Relaxed structures: P-6m2 TaN(11-20) on P21/c BaO2H2(001)

7 cells of TaN(11-20) on 2 of BaO2H2(001), with [1-10-2] along [010]; the film is strained by +2.0% and +0.0% in the plane and −0.1% along its normal. The learned potential PET-MAD placed the film on the substrate, for up to three pairs of terminations. DFT then relaxed up to 6 Å on each side of the interface, with the rest of the substrate held and the rest of the film rigid, and the same atoms of each slab alone.

The strained slab of P-6m2 TaN(11-20) alone (56 N and 56 Ta atoms), relaxed in r2SCAN+rVV10:
112
Lattice="0 7.7902 0 -13.3965 0 0 0 0 23.04" pbc="T T F"
Ta -5.324 0.791 6.505
Ta -12.979 1.904 6.505
Ta -7.238 3.017 6.505
Ta -1.496 4.13 6.505
Ta -9.152 5.243 6.505
Ta -3.41 6.356 6.505
Ta -11.065 7.469 6.505
N -7.376 0.96 6.565
N -1.635 2.073 6.565
N -9.29 3.186 6.565
N -3.549 4.299 6.565
N -11.204 5.412 6.565
N -5.463 6.525 6.565
N -13.118 7.638 6.565
N -3.638 0.33 7.839
Ta -1.414 0.322 7.833
N -11.293 1.443 7.839
Ta -9.069 1.435 7.833
Ta -3.328 2.548 7.833
N -5.551 2.556 7.839
N -13.207 3.669 7.839
Ta -10.983 3.661 7.833
N -7.465 4.782 7.839
Ta -5.242 4.774 7.833
Ta -12.897 5.886 7.833
N -1.724 5.895 7.839
N -9.379 7.008 7.839
Ta -7.156 6.999 7.833
N -7.492 0.866 9.34
Ta -5.25 0.871 9.333
Ta -12.905 1.984 9.333
N -1.75 1.979 9.34
N -9.406 3.092 9.34
Ta -7.164 3.096 9.333
N -3.664 4.205 9.34
Ta -1.422 4.209 9.333
N -11.319 5.318 9.34
Ta -9.078 5.322 9.333
N -5.578 6.431 9.34
Ta -3.336 6.435 9.333
N -13.233 7.544 9.34
Ta -10.991 7.548 9.333
N -3.656 0.316 10.792
Ta -1.427 0.312 10.783
N -11.311 1.429 10.792
Ta -9.082 1.425 10.783
N -5.57 2.541 10.792
Ta -3.341 2.538 10.783
N -13.225 3.654 10.792
Ta -10.996 3.651 10.783
N -7.484 4.767 10.792
Ta -5.255 4.764 10.783
Ta -12.91 5.877 10.783
N -1.742 5.88 10.792
N -9.397 6.993 10.792
Ta -7.168 6.99 10.783
N -7.479 0.874 12.249
N -1.738 1.987 12.249
N -9.393 3.1 12.249
N -3.651 4.213 12.249
N -11.307 5.326 12.249
N -5.565 6.439 12.249
N -13.22 7.551 12.249
Ta -5.256 0.868 12.257
Ta -12.911 1.981 12.257
Ta -7.17 3.094 12.257
Ta -1.428 4.207 12.257
Ta -9.084 5.32 12.257
Ta -3.342 6.433 12.257
Ta -10.997 7.545 12.257
N -3.663 0.309 13.687
Ta -1.429 0.311 13.704
N -11.318 1.422 13.687
Ta -9.084 1.424 13.704
N -5.577 2.535 13.687
Ta -3.342 2.537 13.704
N -13.232 3.648 13.687
Ta -10.998 3.65 13.704
N -7.49 4.761 13.687
Ta -5.256 4.763 13.704
Ta -12.911 5.876 13.704
N -1.749 5.874 13.687
N -9.404 6.987 13.687
Ta -7.17 6.989 13.704
N -7.488 0.865 15.195
Ta -5.252 0.873 15.222
Ta -12.907 1.985 15.222
N -1.746 1.978 15.195
N -9.401 3.091 15.195
Ta -7.166 3.098 15.222
N -3.66 4.204 15.195
Ta -1.425 4.211 15.222
N -11.315 5.317 15.195
Ta -9.08 5.324 15.222
N -5.574 6.43 15.195
Ta -3.339 6.437 15.222
N -13.229 7.543 15.195
Ta -10.994 7.55 15.222
Ta -1.53 0.223 16.523
N -3.59 0.376 16.491
Ta -9.185 1.336 16.523
N -11.245 1.489 16.491
Ta -3.444 2.449 16.523
N -5.503 2.602 16.491
Ta -11.099 3.562 16.523
N -13.159 3.715 16.491
Ta -5.357 4.675 16.523
N -7.417 4.828 16.491
Ta -13.013 5.787 16.523
N -1.676 5.941 16.491
Ta -7.271 6.9 16.523
N -9.331 7.054 16.491
